Relaxed point defects in Ba2CaTeO6 (Fm-3m)

Each is one defect in a periodic cell, named by the atoms that it adds and removes. Nearby atoms may have rearranged, and its site needn't be the most stable one. Unless it was free, the lattice is the bulk crystal's, which may come from another functional.

One interstitial Ba atom (Ba13Ca6O36Te6, charge +1, atomic moments summing to 0.9 μB), loosely relaxed in r2SCAN:
61
Lattice="8.4096 4.2048 -4.2048 4.2048 -8.4096 -4.2048 -4.2048 -4.2048 -8.4096" pbc="T T T"
Ba 6.337 -6.276 -15.024
O 8.544 -6.538 -12.878
O 4.087 -6.072 -12.857
O 6.078 -4.07 -12.872
O 6.532 -8.547 -12.82
Te 4.134 -4.135 -12.653
O 1.942 -8.43 -12.562
Ca 4.182 -8.435 -12.565
Ca 4.229 -0.06 -12.596
O 4.143 -2.266 -12.422
Ba 6.333 -6.288 -11.829
O 0.004 -8.374 -10.69
O 4.383 -4.416 -10.717
Ba 2.095 -10.569 -10.48
Ba 2.132 -6.299 -10.483
O 8.139 -4.483 -10.457
Ba 6.349 -2.188 -10.472
Ba 2.103 -2.109 -10.469
O 4.371 -0.158 -10.356
O 0.021 -4.269 -10.263
O 4.429 -8.107 -10.239
Ba 6.348 -6.23 -9.055
O 2.263 -8.436 -8.515
Ca 0.056 -8.347 -8.464
Te 4.269 -0.077 -8.458
O -1.916 -4.224 -8.39
Te 0.012 -4.227 -8.355
O 1.925 -4.18 -8.358
O 10.423 -4.107 -8.438
O -0.019 -2.279 -8.351
O 8.484 -2.169 -8.432
Te 4.152 -8.465 -8.325
O 0.036 -6.143 -8.321
Ca 4.123 -4.155 -8.333
Te 8.466 -4.13 -8.29
O 4.23 -1.962 -8.302
O 6.154 -0.061 -8.307
O 4.088 -6.532 -8.04
O 8.588 -6.243 -8.043
O 6.367 -4.004 -8.038
O 4.043 0.159 -6.523
O 4.047 -8.671 -6.437
O -0.009 -4.202 -6.448
O 8.565 -4.052 -6.357
Ba 2.078 -6.277 -6.266
Ba 2.104 -2.079 -6.274
Ba 6.305 -2.074 -6.28
Ba 6.176 2.124 -6.244
O 4.166 -4.218 -6.076
O 8.227 0.224 -6.14
Ba 6.319 -6.308 -5.907
O -0.032 -1.92 -4.428
O 4.214 -6.13 -4.171
O 2.277 -4.174 -4.169
Te 4.209 -4.179 -4.179
Ca -0.02 -4.141 -4.182
O 4.242 -2.273 -4.208
Ca 4.246 -0.076 -4.118
O 6.451 0.013 -4.067
O 1.892 -0.124 -3.917
Ba 2.105 -2.1 -2.069
